Relaxed structures: FrYO2

One point defect at a time was put into FrYO2: Fr vacancy; O interstitial. The perfect cell has 32 atoms. Its lattice was held, and the atoms relaxed.

FrYO2 (P63/mmc), relaxed in r2SCAN+D3(BJ)-ATM:
{"group": "P6_3/mmc", "cell": {"a": 3.567, "c": 13.852}, "sites": [["Fr", "2d", "1/3", "2/3", 0.75], ["O", "4f", "1/3", "2/3", 0.0799], ["Y", "2a", 0, 0, 0]]}

A neutral Fr vacancy in FrYO2 (P63/mmc), 32-atom cell, spin-polarized, relaxed in r2SCAN:
{"group": "P-6m2", "cell": {"a": 7.152, "c": 13.905}, "sites": [["Fr", "1f", "2/3", "1/3", 0.5], ["Fr", "3j", 0.0013, 0.5006, 0], ["Fr", "3k", 0.1662, 0.3324, 0.5], ["O", "2g", 0, 0, 0.33], ["O", "2i", "2/3", "1/3", 0.172], ["O", "6n", 0.1699, 0.3399, 0.1762], ["O", "6n", 0.5015, 0.003, 0.3324], ["Y", "2h", "1/3", "2/3", 0.2532], ["Y", "6n", 0.3317, 0.1658, 0.2485]]}

A neutral Fr vacancy in FrYO2 (P63/mmc), 32-atom cell, spin-polarized, relaxed in PBEsol:
{"group": "P-6m2", "cell": {"a": 7.085, "c": 13.729}, "sites": [["Fr", "1f", "2/3", "1/3", 0.5], ["Fr", "3j", 0.0015, 0.5008, 0], ["Fr", "3k", 0.1662, 0.3324, 0.5], ["O", "2g", 0, 0, 0.3307], ["O", "2i", "2/3", "1/3", 0.1709], ["O", "6n", 0.17, 0.3399, 0.1753], ["O", "6n", 0.5018, 0.0035, 0.3331], ["Y", "2h", "1/3", "2/3", 0.2533], ["Y", "6n", 0.3317, 0.1659, 0.2483]]}

A neutral Fr vacancy in FrYO2 (P63/mmc), 32-atom cell, spin-polarized, relaxed in r2SCAN+D3(BJ)-ATM:
{"group": "P-6m2", "cell": {"a": 7.135, "c": 13.852}, "sites": [["Fr", "1f", "2/3", "1/3", 0.5], ["Fr", "3j", 0.0013, 0.5006, 0], ["Fr", "3k", 0.1662, 0.3324, 0.5], ["O", "2g", 0, 0, 0.3302], ["O", "2i", "2/3", "1/3", 0.1717], ["O", "6n", 0.1699, 0.3398, 0.1757], ["O", "6n", 0.5015, 0.0029, 0.3326], ["Y", "2h", "1/3", "2/3", 0.2531], ["Y", "6n", 0.3316, 0.1658, 0.2483]]}

A neutral O interstitial in FrYO2 (P63/mmc), 32-atom cell, spin-polarized, relaxed in r2SCAN:
{"group": "P3m1", "cell": {"a": 7.152, "c": 13.905}, "sites": [["Fr", "1a", 0, 0, 0.2574], ["Fr", "1c", "2/3", "1/3", 0.7511], ["Fr", "3d", 0.1665, 0.3329, 0.7508], ["Fr", "3d", 0.5032, 0.0064, 0.2386], ["O", "1a", 0, 0, 0.5839], ["O", "1a", 0, 0, 0.9159], ["O", "1b", "1/3", "2/3", 0.359], ["O", "1c", "2/3", "1/3", 0.0705], ["O", "1c", "2/3", "1/3", 0.4249], ["O", "3d", 0.0015, 0.5008, 0.9163], ["O", "3d", 0.1556, 0.3112, 0.4252], ["O", "3d", 0.1664, 0.3328, 0.0747], ["O", "3d", 0.5003, 0.0006, 0.5826], ["Y", "1b", "1/3", "2/3", 0.5103], ["Y", "1b", "1/3", "2/3", 0.9955], ["Y", "3d", 0.3322, 0.1661, 0.996], ["Y", "3d", 0.3371, 0.1685, 0.5032]]}

A neutral O interstitial in FrYO2 (P63/mmc), 32-atom cell, spin-polarized, relaxed in PBEsol:
{"group": "P3m1", "cell": {"a": 7.085, "c": 13.729}, "sites": [["Fr", "1a", 0, 0, 0.2572], ["Fr", "1c", "2/3", "1/3", 0.7509], ["Fr", "3d", 0.1665, 0.333, 0.7508], ["Fr", "3d", 0.5035, 0.0069, 0.2391], ["O", "1a", 0, 0, 0.5848], ["O", "1a", 0, 0, 0.9151], ["O", "1b", "1/3", "2/3", 0.3571], ["O", "1c", "2/3", "1/3", 0.071], ["O", "1c", "2/3", "1/3", 0.4241], ["O", "3d", 0.0015, 0.5007, 0.9156], ["O", "3d", 0.1553, 0.3106, 0.4249], ["O", "3d", 0.1664, 0.3328, 0.0754], ["O", "3d", 0.5004, 0.0008, 0.5833], ["Y", "1b", "1/3", "2/3", 0.5096], ["Y", "1b", "1/3", "2/3", 0.9958], ["Y", "3d", 0.3321, 0.166, 0.996], ["Y", "3d", 0.3372, 0.1686, 0.5033]]}

A neutral O interstitial in FrYO2 (P63/mmc), 32-atom cell, spin-polarized, relaxed in r2SCAN+D3(BJ)-ATM:
{"group": "P3m1", "cell": {"a": 7.135, "c": 13.852}, "sites": [["Fr", "1a", 0, 0, 0.2561], ["Fr", "1c", "2/3", "1/3", 0.7511], ["Fr", "3d", 0.1664, 0.3329, 0.7508], ["Fr", "3d", 0.5033, 0.0066, 0.239], ["O", "1a", 0, 0, 0.584], ["O", "1a", 0, 0, 0.9156], ["O", "1b", "1/3", "2/3", 0.3591], ["O", "1c", "2/3", "1/3", 0.0708], ["O", "1c", "2/3", "1/3", 0.4244], ["O", "3d", 0.0016, 0.5008, 0.9161], ["O", "3d", 0.1557, 0.3115, 0.4248], ["O", "3d", 0.1663, 0.3327, 0.0751], ["O", "3d", 0.5004, 0.0008, 0.5828], ["Y", "1b", "1/3", "2/3", 0.5108], ["Y", "1b", "1/3", "2/3", 0.9957], ["Y", "3d", 0.3323, 0.1661, 0.996], ["Y", "3d", 0.3369, 0.1685, 0.503]]}
